Relaxed structures from a DFT study of Al in place of Hf paired with a vacancy of O at the 180° domain wall on (100) in polar orthorhombic (Pca21) HfO2

They can include metastable forms and reference structures, such as a clean host or a free molecule. Learned potentials proposed many of the starting structures, and made any amorphous part.

The defect with the wall at one place (AlHf63O127, charge +1), relaxed in r2SCAN+rVV10:
191
Lattice="5.0433 5.0175 0 -5.0433 5.0175 0 -0.0796 -0.0986 41.7542" pbc="T T T"
Hf 0.051 4.89 0.179
Hf 0.051 9.904 0.179
O -2.836 5.74 0.602
O 2.199 5.741 0.603
O -1.28 3.375 1.249
O -1.28 8.393 1.253
O 1.239 3.558 1.355
O 1.239 8.577 1.356
O -0.517 0.76 1.937
O -0.514 5.776 1.941
Hf -2.446 4.859 2.442
Hf 2.596 4.858 2.442
Hf 0.03 2.534 2.783
Hf 0.03 7.551 2.784
O -3.12 6.598 3.237
O 1.924 6.598 3.237
O -1.205 3.917 3.846
O 3.838 3.918 3.847
O -3.734 3.899 3.972
O 1.309 3.9 3.972
O -0.628 1.56 4.525
O -0.628 6.578 4.526
Hf -2.471 2.541 5.042
Hf -2.471 7.559 5.042
Hf 0.055 4.866 5.389
Hf 0.055 9.884 5.389
O -3.145 5.843 5.878
O 1.898 5.843 5.878
O -1.208 3.497 6.441
O -1.208 8.514 6.442
O 1.314 3.5 6.589
O 1.314 8.518 6.589
O -0.62 0.831 7.145
O -0.62 5.848 7.145
Hf -2.465 4.875 7.652
Hf 2.578 4.875 7.652
Hf 0.059 2.544 7.997
Hf 0.059 7.562 7.997
O -3.135 6.594 8.498
O 1.908 6.594 8.498
O -1.202 3.92 9.052
O 3.841 3.92 9.052
O -3.726 3.924 9.193
O 1.318 3.925 9.193
O -0.604 1.585 9.779
O -0.604 6.603 9.779
Hf -2.46 2.557 10.261
Hf -2.46 7.575 10.261
Hf 0.07 4.879 10.603
Hf 0.07 9.897 10.603
O -3.104 5.833 11.091
O 1.939 5.833 11.09
O -1.207 3.537 11.671
O -1.207 8.555 11.671
O 1.313 3.49 11.779
O 1.313 8.508 11.779
O -0.507 0.8 12.447
O -0.507 5.817 12.447
Hf -2.463 4.904 12.861
Hf 2.58 4.904 12.861
Hf 0.091 2.58 13.192
Hf 0.091 7.598 13.192
O -2.825 6.748 13.592
O 2.218 6.748 13.592
O -1.3 3.812 14.34
O 3.744 3.812 14.34
O -3.822 4.147 14.334
O 1.221 4.147 14.334
O 0.235 1.737 15.083
O 0.235 6.755 15.083
Hf 2.346 2.591 15.46
Hf 2.346 7.609 15.46
Hf -0.135 4.911 15.792
Hf 4.908 4.911 15.792
O -2.088 5.835 16.23
O 2.955 5.836 16.231
O 1.132 3.513 16.892
O 1.131 8.53 16.892
O -1.393 3.554 17.008
O -1.393 8.573 17.01
O 0.505 0.838 17.585
O 0.506 5.855 17.584
Hf -2.668 4.91 18.05
Hf 2.375 4.91 18.05
Hf -0.136 2.583 18.392
Hf -0.136 7.6 18.394
O -1.991 6.628 18.903
O 3.055 6.627 18.904
O -3.915 3.956 19.476
O 1.129 3.955 19.475
O -1.393 3.954 19.628
O 3.65 3.952 19.634
O 0.548 1.613 20.178
O 0.548 6.629 20.176
Hf -2.656 2.585 20.659
Hf 2.386 2.584 20.66
Hf -0.126 4.914 21.002
Hf 4.916 4.918 21.003
O -1.957 5.905 21.541
O 3.08 5.904 21.543
O 1.137 3.556 22.078
O 1.136 8.574 22.078
O -1.384 3.544 22.249
O -1.389 8.577 22.261
O 0.567 0.886 22.792
O 0.568 5.907 22.788
Hf -2.642 4.93 23.273
Hf 2.395 4.93 23.276
Hf -0.113 2.592 23.617
Hf -0.12 7.619 23.612
O -1.95 6.63 24.172
O 3.114 6.608 24.184
O -3.903 3.963 24.68
O 1.146 3.95 24.677
O -1.379 3.972 24.852
O 3.671 3.959 24.917
O 0.581 1.61 25.447
O 0.599 6.63 25.386
Hf -2.645 2.602 25.872
Hf 2.409 2.586 25.912
Hf -0.103 4.949 26.198
Hf 4.92 4.925 26.265
O -1.892 5.95 26.807
O 3.133 5.957 26.864
O 1.144 3.596 27.266
O 1.132 8.596 27.261
O -1.392 3.577 27.428
O -1.386 8.621 27.598
O 0.625 5.892 28.019
O 0.642 0.902 28.146
Hf -2.606 4.935 28.548
Hf 2.397 4.951 28.576
Hf -0.169 2.639 28.7
Hf -0.071 7.613 28.886
O 3.303 6.528 29.487
O -1.919 6.612 29.479
O -3.719 3.761 29.798
O 1.235 3.613 29.919
O -1.278 3.918 30.059
O 3.916 3.916 30.351
O 0.704 6.423 30.555
Hf -2.643 2.527 31.151
Hf 2.592 2.618 31.23
Hf -0.103 4.845 31.493
Al 4.63 4.697 31.902
O 3.083 5.795 32.044
O -1.893 5.865 32.002
O 1.117 3.44 32.496
O 1.017 8.499 32.471
O -1.439 3.482 32.682
O -1.433 8.528 32.847
O 0.524 0.851 32.952
O 0.537 5.812 33.251
Hf -2.72 4.836 33.7
Hf 2.317 4.874 33.84
Hf -0.171 2.489 34.079
Hf -0.16 7.486 34.157
O -2.019 6.524 34.595
O 3.066 6.547 34.62
O 1.068 3.846 35.142
O -3.961 3.879 35.113
O -1.431 3.876 35.278
O 3.599 3.855 35.356
O 0.525 1.473 35.766
O 0.547 6.52 35.858
Hf -2.678 2.532 36.389
Hf 2.339 2.492 36.385
Hf -0.181 4.825 36.73
Hf 4.863 4.834 36.738
O -2.008 5.807 37.215
O 3.04 5.83 37.221
O 1.079 3.463 37.752
O 1.085 8.491 37.756
O -1.441 3.462 37.897
O -1.447 8.478 37.912
O 0.486 0.793 38.479
O 0.472 5.791 38.497
Hf -2.676 4.839 38.999
Hf 2.364 4.839 38.994
Hf -0.206 2.513 39.34
Hf -0.208 7.526 39.334
O -2.138 6.616 39.8
O 2.907 6.617 39.802
O -3.886 3.807 40.379
O 1.158 3.806 40.382
O -1.363 3.999 40.489
O 3.679 4 40.494
O 0.185 1.619 41.133
O 0.177 6.643 41.139
Hf 2.345 2.478 41.602
Hf 2.34 7.495 41.602

The defect with the wall at one place (AlHf63O127, charge +1), relaxed in r2SCAN+rVV10:
191
Lattice="5.0433 5.0175 0 -5.0433 5.0175 0 -0.0796 -0.0986 41.7542" pbc="T T T"
Hf -4.946 4.949 0.148
Hf 0.097 4.949 0.148
O -2.789 5.801 0.606
O 2.254 5.801 0.606
O -1.245 3.427 1.252
O -1.245 8.444 1.254
O 1.276 3.617 1.36
O 1.277 8.636 1.362
O -0.473 0.808 1.943
O -0.473 5.826 1.944
Hf -2.406 4.913 2.413
Hf 2.637 4.913 2.413
Hf 0.062 2.59 2.751
Hf 0.063 7.607 2.752
O -3.091 6.645 3.246
O 1.955 6.646 3.245
O -1.176 3.964 3.845
O 3.868 3.966 3.846
O -3.704 3.952 3.987
O 1.339 3.954 3.981
O -0.604 1.613 4.529
O -0.605 6.63 4.527
Hf -2.444 2.587 5.014
Hf 2.598 2.588 5.013
Hf -4.968 4.919 5.361
Hf 0.074 4.915 5.359
O -3.134 5.907 5.896
O 1.903 5.907 5.894
O -1.191 3.556 6.436
O -1.19 8.574 6.435
O 1.33 3.547 6.605
O 1.335 8.579 6.617
O -0.621 0.889 7.147
O -0.622 5.909 7.143
Hf -2.448 4.932 7.631
Hf 2.589 4.932 7.628
Hf 0.058 2.594 7.973
Hf 0.065 7.621 7.967
O -3.168 6.609 8.539
O 1.896 6.631 8.527
O -1.201 3.953 9.034
O 3.849 3.966 9.036
O 1.324 3.974 9.208
O -3.725 3.961 9.272
O -0.654 6.632 9.741
O -0.635 1.612 9.802
Hf 2.591 2.603 10.227
Hf -2.464 2.588 10.267
Hf -4.975 4.926 10.62
Hf 0.048 4.951 10.553
O -3.189 5.958 11.219
O 1.837 5.951 11.162
O -1.199 3.598 11.621
O -1.187 8.599 11.617
O 1.338 3.579 11.784
O 1.331 8.622 11.952
O -0.681 5.895 12.374
O -0.696 0.904 12.501
Hf 2.552 4.937 12.903
Hf -2.452 4.953 12.93
Hf 0.115 2.641 13.055
Hf 0.017 7.615 13.241
O -3.357 6.531 13.842
O 1.864 6.615 13.834
O 3.666 3.764 14.153
O -1.289 3.615 14.274
O 1.224 3.922 14.414
O -3.968 3.92 14.704
O -0.756 6.428 14.911
Hf -2.454 7.548 15.506
Hf -2.645 2.622 15.583
Hf 0.05 4.849 15.848
Al -4.683 4.7 16.256
O -3.136 5.799 16.398
O 1.84 5.87 16.356
O -1.07 8.503 16.826
O -1.169 3.444 16.85
O 1.386 3.487 17.037
O 1.38 8.533 17.201
O -0.578 0.855 17.306
O -0.591 5.816 17.605
Hf 2.667 4.841 18.055
Hf -2.37 4.879 18.195
Hf 0.116 2.493 18.433
Hf 0.105 7.491 18.511
O 1.964 6.528 18.95
O -3.12 6.552 18.974
O -1.122 3.851 19.497
O 3.906 3.884 19.468
O 1.376 3.878 19.635
O -3.654 3.857 19.713
O -0.58 1.477 20.118
O -0.603 6.524 20.209
Hf -2.395 2.494 20.741
Hf -2.422 7.553 20.746
Hf -4.913 4.839 21.091
Hf 0.131 4.831 21.082
O -3.092 5.833 21.571
O 1.956 5.81 21.565
O -1.133 3.465 22.105
O -1.139 8.493 22.108
O 1.38 3.473 22.266
O 1.386 8.491 22.281
O -0.559 0.813 22.82
O -0.544 5.812 22.838
Hf -2.399 4.847 23.353
Hf 2.641 4.847 23.357
Hf 0.127 2.517 23.702
Hf 0.131 7.531 23.696
O -3.05 6.587 24.16
O 1.996 6.587 24.16
O -1.149 3.871 24.733
O 3.896 3.874 24.73
O -3.672 3.914 24.855
O 1.37 3.914 24.851
O -0.459 1.587 25.506
O -0.457 6.61 25.51
Hf -2.412 2.518 25.958
Hf -2.409 7.534 25.957
Hf -4.89 4.835 26.288
Hf 0.152 4.837 26.288
O -2.783 5.693 26.662
O 2.257 5.692 26.661
O 1.272 3.281 27.409
O -1.25 3.616 27.402
O 1.272 8.299 27.412
O -1.25 8.636 27.402
O 0.274 0.683 28.148
O 0.271 5.7 28.15
Hf -2.643 4.849 28.558
Hf 2.399 4.849 28.557
Hf -0.091 2.525 28.888
Hf -0.092 7.543 28.889
O -2.049 6.63 29.297
O 2.995 6.63 29.296
O -3.872 3.94 29.965
O 1.171 3.94 29.965
O -1.351 3.891 30.072
O 3.692 3.891 30.072
O 0.544 1.595 30.652
O 0.545 6.613 30.652
Hf -2.632 2.551 31.146
Hf 2.411 2.551 31.146
Hf -0.105 4.874 31.488
Hf -0.105 9.891 31.489
O -1.962 5.843 31.964
O 3.081 5.843 31.964
O 1.157 3.503 32.55
O 1.157 8.521 32.55
O -1.367 3.51 32.691
O -1.367 8.528 32.691
O 0.565 0.836 33.245
O 0.564 5.854 33.245
Hf -2.632 4.883 33.752
Hf 2.412 4.883 33.752
Hf -0.11 2.552 34.098
Hf -0.11 7.57 34.098
O -1.958 6.599 34.599
O 3.086 6.599 34.599
O -3.894 3.93 35.154
O 1.149 3.93 35.154
O -1.372 3.931 35.302
O 3.672 3.931 35.302
O 0.564 1.584 35.865
O 0.564 6.602 35.865
Hf -2.639 2.564 36.361
Hf 2.405 2.564 36.361
Hf -0.115 4.889 36.708
Hf 4.928 4.889 36.708
O -1.96 5.867 37.218
O 3.083 5.868 37.219
O 1.144 3.528 37.77
O 1.144 8.546 37.77
O -1.385 3.512 37.896
O -1.385 8.53 37.897
O 0.528 0.831 38.507
O 0.528 5.849 38.507
Hf -2.624 4.893 38.967
Hf 2.419 4.893 38.967
Hf -0.15 2.569 39.307
Hf -0.15 7.587 39.307
O -2.082 6.67 39.805
O 2.961 6.67 39.805
O -3.838 3.869 40.387
O 1.205 3.869 40.387
O -1.319 4.052 40.492
O 3.724 4.052 40.493
O 0.239 1.686 41.141
O 0.238 6.704 41.141
Hf -2.657 2.536 41.571
Hf 2.387 2.536 41.57

The defect with the wall at one place (AlHf63O127, charge +1), relaxed in r2SCAN+rVV10:
191
Lattice="5.0433 5.0175 0 -5.0433 5.0175 0 -0.0796 -0.0986 41.7542" pbc="T T T"
Hf 0.074 4.921 0.162
Hf 0.074 9.939 0.162
O -2.809 5.775 0.609
O 2.234 5.775 0.609
O -1.26 3.403 1.258
O -1.26 8.42 1.258
O 1.26 3.591 1.362
O 1.26 8.609 1.362
O -0.488 0.785 1.948
O -0.488 5.803 1.948
Hf -2.421 4.888 2.426
Hf 2.623 4.888 2.426
Hf 0.053 2.564 2.767
Hf 0.053 7.582 2.767
O -3.095 6.625 3.248
O 1.948 6.625 3.248
O -1.182 3.944 3.853
O 3.861 3.944 3.853
O -3.71 3.93 3.98
O 1.333 3.93 3.98
O -0.602 1.591 4.537
O -0.602 6.609 4.537
Hf -2.447 2.567 5.026
Hf -2.447 7.585 5.026
Hf 0.078 4.893 5.374
Hf 0.078 9.91 5.375
O -3.123 5.874 5.891
O 1.921 5.874 5.891
O -1.186 3.528 6.449
O -1.186 8.545 6.45
O 1.337 3.526 6.596
O 1.337 8.543 6.596
O -0.596 0.857 7.159
O -0.595 5.874 7.159
Hf -2.442 4.905 7.638
Hf 2.601 4.905 7.638
Hf 0.079 2.576 7.983
Hf 0.08 7.592 7.985
O -3.114 6.621 8.511
O 1.93 6.621 8.512
O -1.181 3.946 9.062
O 3.862 3.946 9.065
O -3.704 3.956 9.2
O 1.339 3.957 9.198
O -0.58 1.615 9.795
O -0.581 6.633 9.796
Hf -2.437 2.583 10.248
Hf -2.44 7.6 10.246
Hf -4.952 4.906 10.591
Hf 0.09 4.903 10.593
O -3.083 5.86 11.102
O 1.96 5.859 11.104
O -1.186 3.566 11.684
O -1.188 8.584 11.69
O 1.331 3.509 11.78
O 1.335 8.53 11.782
O -0.48 0.822 12.466
O -0.487 5.849 12.465
Hf -2.444 4.934 12.85
Hf 2.6 4.928 12.847
Hf 0.112 2.605 13.19
Hf 0.103 7.639 13.176
O -2.803 6.783 13.607
O 2.245 6.768 13.601
O -1.279 3.833 14.344
O -3.805 4.184 14.331
O 1.241 4.182 14.318
O 3.766 3.852 14.392
O 0.275 1.758 15.13
O 0.269 6.8 15.088
Hf -2.699 2.619 15.438
Hf 2.367 2.615 15.463
Hf 4.926 4.932 15.819
Hf -0.11 4.963 15.751
O -2.042 5.888 16.25
O 2.999 5.892 16.312
O 1.147 3.577 16.844
O 1.136 8.576 16.858
O -1.393 3.594 16.963
O -1.382 8.63 17.122
O 0.555 5.856 17.592
O 0.584 0.876 17.71
Hf -2.626 4.933 18.088
Hf 2.373 4.938 18.103
Hf -0.181 2.646 18.236
Hf -0.077 7.626 18.433
O 3.241 6.55 18.976
O -1.95 6.63 18.988
O -3.741 3.795 19.37
O 1.216 3.625 19.472
O -1.291 3.914 19.596
O 3.894 3.921 19.878
O 0.675 6.447 20.106
Hf 2.389 7.549 20.686
Hf 2.581 2.618 20.763
Hf -0.107 4.844 21.026
Al 4.631 4.694 21.425
O -1.9 5.865 21.527
O 3.084 5.8 21.564
O 1.115 3.44 22.034
O 1.014 8.495 22.017
O -1.441 3.487 22.218
O -1.434 8.531 22.376
O 0.524 0.852 22.476
O 0.538 5.81 22.782
Hf -2.722 4.839 23.235
Hf 2.317 4.876 23.37
Hf -0.167 2.489 23.61
Hf -0.155 7.489 23.687
O -2.011 6.522 24.127
O 3.074 6.544 24.152
O -3.956 3.881 24.649
O 1.073 3.847 24.674
O -1.427 3.87 24.819
O 3.603 3.849 24.895
O 0.538 1.468 25.285
O 0.563 6.517 25.378
Hf 2.345 2.488 25.92
Hf 2.373 7.547 25.926
Hf -0.175 4.828 26.259
Hf 4.869 4.834 26.267
O -1.99 5.814 26.75
O 3.058 5.837 26.757
O 1.085 3.46 27.281
O 1.091 8.487 27.286
O -1.429 3.476 27.46
O -1.434 8.493 27.476
O 0.539 0.823 27.97
O 0.522 5.82 27.99
Hf -2.686 4.846 28.54
Hf 2.354 4.846 28.535
Hf -0.165 2.508 28.881
Hf -0.168 7.522 28.877
O -1.997 6.548 29.371
O 3.049 6.548 29.371
O -3.951 3.886 29.905
O 1.095 3.883 29.908
O -1.426 3.881 30.077
O 3.617 3.88 30.082
O 0.53 1.529 30.605
O 0.529 6.55 30.61
Hf 2.359 2.521 31.152
Hf 2.357 7.537 31.151
Hf -0.165 4.852 31.492
Hf 4.877 4.85 31.492
O -1.995 5.832 31.986
O 3.048 5.832 31.987
O 1.098 3.484 32.529
O 1.098 8.501 32.528
O -1.424 3.485 32.693
O -1.424 8.503 32.696
O 0.525 0.821 33.23
O 0.525 5.837 33.231
Hf -2.681 4.858 33.763
Hf 2.362 4.858 33.763
Hf -0.162 2.524 34.105
Hf -0.162 7.542 34.106
O -1.999 6.569 34.604
O 3.045 6.569 34.604
O -3.943 3.899 35.147
O 1.1 3.899 35.147
O -1.419 3.903 35.305
O 3.624 3.903 35.306
O 0.524 1.552 35.858
O 0.524 6.57 35.858
Hf -2.681 2.537 36.372
Hf 2.362 2.536 36.372
Hf -0.157 4.863 36.719
Hf 4.886 4.863 36.719
O -1.998 5.841 37.219
O 3.045 5.841 37.219
O 1.106 3.502 37.769
O 1.106 8.52 37.769
O -1.422 3.486 37.901
O -1.422 8.504 37.901
O 0.493 0.806 38.504
O 0.493 5.824 38.504
Hf -2.657 4.867 38.98
Hf 2.386 4.867 38.98
Hf -0.183 2.542 39.32
Hf -0.183 7.56 39.32
O -2.113 6.644 39.805
O 2.93 6.644 39.805
O -3.865 3.84 40.389
O 1.178 3.84 40.389
O -1.345 4.026 40.496
O 3.698 4.026 40.496
O 0.209 1.656 41.143
O 0.209 6.674 41.143
Hf -2.678 2.51 41.584
Hf 2.365 2.51 41.584

The defect with the wall at one place (AlHf63O127, charge +1), relaxed in r2SCAN+rVV10:
191
Lattice="5.0433 5.0175 0 -5.0433 5.0175 0 -0.0796 -0.0986 41.7542" pbc="T T T"
Hf 0.077 4.924 0.164
Hf 0.077 9.941 0.164
O -2.806 5.778 0.612
O 2.237 5.778 0.612
O -1.257 3.407 1.26
O -1.257 8.424 1.26
O 1.264 3.594 1.365
O 1.264 8.612 1.365
O -0.485 0.789 1.95
O -0.485 5.806 1.95
Hf -2.417 4.892 2.43
Hf 2.626 4.892 2.43
Hf 0.056 2.568 2.771
Hf 0.056 7.585 2.771
O -3.093 6.628 3.253
O 1.95 6.628 3.252
O -1.179 3.948 3.856
O 3.864 3.948 3.856
O -3.707 3.933 3.986
O 1.336 3.933 3.986
O -0.601 1.595 4.539
O -0.601 6.612 4.539
Hf -2.444 2.571 5.031
Hf -2.444 7.589 5.032
Hf 0.08 4.898 5.379
Hf 0.08 9.915 5.38
O -3.123 5.882 5.899
O 1.92 5.882 5.899
O -1.183 3.534 6.453
O -1.183 8.551 6.454
O 1.341 3.534 6.607
O 1.341 8.552 6.608
O -0.599 0.866 7.159
O -0.599 5.883 7.159
Hf -2.439 4.912 7.646
Hf 2.604 4.912 7.646
Hf 0.079 2.581 7.99
Hf 0.08 7.597 7.992
O -3.121 6.62 8.525
O 1.923 6.621 8.525
O -1.179 3.951 9.067
O 3.864 3.952 9.07
O -3.702 3.958 9.222
O 1.341 3.959 9.219
O -0.594 1.611 9.785
O -0.595 6.629 9.785
Hf -2.437 2.586 10.259
Hf 2.604 2.586 10.256
Hf -4.954 4.916 10.604
Hf 0.088 4.915 10.606
O -3.113 5.893 11.14
O 1.935 5.89 11.141
O -1.176 3.557 11.685
O -1.178 8.574 11.692
O 1.344 3.537 11.822
O 1.346 8.558 11.827
O -0.572 0.871 12.43
O -0.574 5.894 12.426
Hf -2.431 4.925 12.87
Hf 2.612 4.919 12.87
Hf 0.1 2.599 13.219
Hf 0.087 7.634 13.215
O -3.069 6.673 13.735
O 1.952 6.657 13.732
O -1.18 3.935 14.298
O 3.87 3.961 14.335
O -3.711 4.01 14.405
O 1.346 4.003 14.389
O -0.478 1.671 15.139
O -0.479 6.71 15.103
Hf -2.46 2.574 15.458
Hf -2.431 7.605 15.475
Hf 0.128 4.926 15.777
Hf -4.901 4.905 15.851
O -2.82 5.767 16.232
O 2.234 5.755 16.257
O 1.236 3.351 16.9
O -1.3 3.703 16.922
O 1.231 8.347 16.931
O -1.283 8.741 17.061
O 0.264 5.691 17.736
O 0.37 0.769 17.856
Hf -2.669 4.916 18.125
Hf 2.316 4.888 18.117
Hf -0.186 2.639 18.246
Hf -0.074 7.604 18.448
O 3.064 6.607 18.847
O -2.048 6.668 18.935
O -3.797 3.851 19.444
O 1.169 3.645 19.513
O -1.323 3.869 19.611
O 3.84 3.911 19.839
O 0.615 6.483 20.143
Hf 2.366 7.545 20.685
Hf 2.556 2.605 20.762
Hf -0.122 4.829 21.024
Al 4.644 4.674 21.379
O -1.921 5.847 21.499
O 3.091 5.795 21.515
O 1.112 3.43 22.044
O 1.016 8.477 22.037
O -1.444 3.485 22.217
O -1.429 8.525 22.348
O 0.516 0.84 22.456
O 0.534 5.797 22.776
Hf -2.727 4.834 23.229
Hf 2.322 4.866 23.351
Hf -0.166 2.482 23.601
Hf -0.151 7.486 23.677
O -2.014 6.521 24.109
O 3.068 6.538 24.132
O -3.953 3.88 24.649
O 1.08 3.846 24.667
O -1.422 3.861 24.814
O 3.608 3.845 24.879
O 0.539 1.465 25.275
O 0.56 6.517 25.371
Hf 2.348 2.486 25.908
Hf 2.375 7.541 25.918
Hf -0.171 4.823 26.25
Hf -0.17 9.846 26.26
O -1.989 5.81 26.739
O 3.06 5.831 26.746
O 1.089 3.455 27.273
O 1.096 8.482 27.281
O -1.425 3.472 27.454
O -1.43 8.489 27.466
O 0.54 0.819 27.962
O 0.524 5.815 27.983
Hf -2.682 4.842 28.532
Hf 2.357 4.842 28.527
Hf -0.162 2.504 28.875
Hf -0.165 7.519 28.87
O -1.994 6.545 29.364
O 3.052 6.545 29.364
O -3.947 3.883 29.899
O 1.098 3.881 29.901
O -1.422 3.878 30.071
O 3.621 3.877 30.076
O 0.533 1.526 30.599
O 0.532 6.547 30.605
Hf 2.362 2.519 31.146
Hf 2.361 7.535 31.145
Hf 4.881 4.848 31.487
Hf -0.162 4.85 31.487
O -1.991 5.83 31.982
O 3.051 5.831 31.983
O 1.101 3.483 32.523
O 1.101 8.5 32.524
O -1.421 3.484 32.69
O -1.421 8.502 32.692
O 0.528 0.82 33.226
O 0.528 5.836 33.227
Hf -2.678 4.857 33.759
Hf 2.365 4.858 33.76
Hf -0.159 2.523 34.102
Hf -0.159 7.541 34.103
O -1.995 6.568 34.601
O 3.048 6.568 34.601
O -3.94 3.899 35.144
O 1.104 3.898 35.144
O -1.415 3.902 35.303
O 3.628 3.902 35.304
O 0.527 1.552 35.856
O 0.527 6.57 35.856
Hf -2.678 2.537 36.371
Hf 2.365 2.537 36.371
Hf -0.154 4.863 36.718
Hf 4.889 4.864 36.718
O -1.995 5.842 37.219
O 3.048 5.842 37.219
O 1.109 3.503 37.768
O 1.109 8.521 37.768
O -1.419 3.487 37.901
O -1.419 8.505 37.901
O 0.496 0.808 38.504
O 0.496 5.825 38.504
Hf -2.654 4.869 38.98
Hf 2.389 4.868 38.98
Hf -0.18 2.544 39.321
Hf -0.18 7.561 39.321
O -2.111 6.646 39.807
O 2.932 6.645 39.807
O -3.862 3.842 40.39
O 1.181 3.842 40.39
O -1.342 4.028 40.497
O 3.701 4.028 40.497
O 0.212 1.659 41.144
O 0.212 6.676 41.144
Hf -2.675 2.513 41.586
Hf 2.368 2.513 41.586

The defect with the wall at one place (AlHf63O127, charge +1), relaxed in r2SCAN+rVV10:
191
Lattice="5.0433 5.0175 0 -5.0433 5.0175 0 -0.0796 -0.0986 41.7542" pbc="T T T"
Hf 0.083 4.923 0.165
Hf 0.083 9.941 0.165
O -2.807 5.776 0.612
O 2.236 5.776 0.612
O -1.258 3.406 1.259
O -1.258 8.424 1.259
O 1.263 3.592 1.367
O 1.263 8.609 1.367
O -0.49 0.788 1.949
O -0.49 5.806 1.949
Hf -2.425 4.892 2.432
Hf 2.618 4.892 2.432
Hf 0.046 2.568 2.774
Hf 0.046 7.585 2.774
O -3.107 6.626 3.254
O 1.936 6.626 3.254
O -1.195 3.946 3.859
O 3.848 3.946 3.858
O -3.725 3.932 3.994
O 1.319 3.933 3.994
O -0.624 1.593 4.54
O -0.624 6.611 4.54
Hf -2.466 2.57 5.038
Hf 2.577 2.57 5.038
Hf 0.053 4.897 5.387
Hf 0.053 9.915 5.387
O -3.156 5.886 5.906
O 1.887 5.886 5.905
O -1.217 3.536 6.459
O -1.217 8.554 6.458
O 1.307 3.537 6.622
O 1.306 8.555 6.623
O -0.641 0.869 7.161
O -0.641 5.887 7.162
Hf -2.479 4.916 7.658
Hf 2.564 4.916 7.658
Hf 0.035 2.582 8.002
Hf 0.035 7.599 8.002
O -3.175 6.616 8.539
O 1.87 6.617 8.538
O -1.229 3.952 9.076
O 3.814 3.952 9.074
O -3.752 3.956 9.247
O 1.29 3.956 9.246
O -0.661 1.608 9.786
O -0.661 6.624 9.786
Hf -2.494 2.586 10.276
Hf 2.549 2.587 10.276
Hf 0.022 4.917 10.62
Hf 0.023 9.938 10.62
O -3.193 5.911 11.168
O 1.847 5.909 11.164
O -1.245 3.564 11.697
O -1.244 8.582 11.691
O 1.277 3.549 11.871
O 1.277 8.573 11.871
O -0.672 0.894 12.415
O -0.675 5.912 12.417
Hf -2.509 4.934 12.896
Hf 2.534 4.935 12.895
Hf 0.007 2.604 13.244
Hf 0.012 7.622 13.235
O -3.212 6.623 13.81
O 1.845 6.639 13.789
O -1.258 3.965 14.316
O 3.789 3.961 14.3
O -3.777 3.979 14.495
O 1.255 3.986 14.482
O -0.686 1.633 15.07
O -0.678 6.647 15.062
Hf -2.526 2.597 15.52
Hf 2.533 2.61 15.513
Hf -5.024 4.937 15.862
Hf -0.005 4.941 15.854
O 1.796 5.919 16.414
O -3.209 5.952 16.488
O -1.27 3.608 16.928
O -1.25 8.628 16.894
O 1.275 3.562 17.049
O 1.275 8.604 17.084
O -0.609 0.86 17.761
O -0.757 5.889 17.822
Hf -2.612 4.926 18.222
Hf 2.574 4.933 18.156
Hf 0.025 2.676 18.344
Hf 0.107 7.593 18.459
O 2.1 6.782 18.818
O -3.377 6.636 19.152
O -1.347 8.665 19.491
O -1.322 3.659 19.618
O 1.188 4.119 19.581
O -3.937 4.165 19.759
O 0.239 6.718 20.354
Hf 2.514 2.583 20.743
Hf 2.313 7.479 20.75
Hf -0.112 4.861 21.039
O 3.393 5.83 21.178
Al -0.087 9.675 21.225
O -1.966 5.798 21.431
O 1.205 3.412 22.052
O -1.333 3.516 22.237
O 1.173 8.435 22.179
O -1.265 8.581 22.203
O 0.615 0.8 22.513
O 0.731 5.808 22.714
Hf -2.63 4.829 23.252
Hf 2.471 4.803 23.302
Hf -0.065 2.456 23.571
Hf -0.038 7.501 23.652
O 3.153 6.518 24.048
O -1.895 6.544 24.059
O 1.208 3.856 24.629
O -3.849 3.885 24.69
O -1.315 3.834 24.819
O 3.724 3.846 24.829
O 0.638 1.478 25.279
O 0.65 6.513 25.34
Hf -2.575 2.511 25.899
Hf 2.452 2.487 25.884
Hf -0.071 4.817 26.227
Hf -0.061 9.842 26.248
O -1.9 5.803 26.709
O 3.152 5.816 26.712
O 1.188 3.449 27.248
O 1.197 8.464 27.277
O -1.329 3.468 27.441
O -1.332 8.483 27.436
O 0.629 0.808 27.952
O 0.613 5.809 27.963
Hf -2.591 4.832 28.517
Hf 2.445 4.833 28.506
Hf -0.077 2.497 28.857
Hf -0.077 7.511 28.855
O -1.912 6.54 29.346
O 3.132 6.539 29.344
O -3.865 3.88 29.885
O 1.179 3.876 29.879
O -1.341 3.869 30.058
O 3.701 3.871 30.055
O 0.607 1.522 30.587
O 0.609 6.54 30.589
Hf -2.61 2.514 31.132
Hf 2.434 2.516 31.13
Hf -0.093 4.847 31.475
Hf -0.093 9.863 31.473
O -1.925 5.826 31.969
O 3.117 5.826 31.969
O 1.165 3.478 32.506
O 1.165 8.495 32.509
O -1.358 3.481 32.678
O -1.358 8.498 32.677
O 0.587 0.817 33.215
O 0.587 5.834 33.216
Hf -2.622 4.852 33.748
Hf 2.421 4.852 33.748
Hf -0.108 2.517 34.092
Hf -0.107 7.535 34.093
O -1.946 6.564 34.592
O 3.097 6.564 34.592
O -3.893 3.896 35.131
O 1.15 3.895 35.131
O -1.37 3.897 35.294
O 3.673 3.898 35.294
O 0.569 1.548 35.848
O 0.57 6.565 35.848
Hf -2.64 2.536 36.363
Hf 2.403 2.536 36.363
Hf -0.12 4.863 36.712
Hf -0.12 9.88 36.712
O -1.963 5.84 37.214
O 3.081 5.84 37.214
O 1.138 3.501 37.759
O 1.138 8.519 37.759
O -1.391 3.487 37.895
O -1.391 8.504 37.894
O 0.521 0.807 38.499
O 0.521 5.825 38.499
Hf -2.632 4.866 38.976
Hf 2.411 4.866 38.976
Hf -0.161 2.542 39.318
Hf -0.161 7.559 39.318
O -2.096 6.645 39.805
O 2.948 6.645 39.805
O -3.849 3.842 40.386
O 1.194 3.842 40.386
O -1.328 4.027 40.494
O 3.715 4.027 40.494
O 0.222 1.658 41.142
O 0.222 6.676 41.142
Hf -2.67 2.511 41.585
Hf 2.374 2.511 41.585
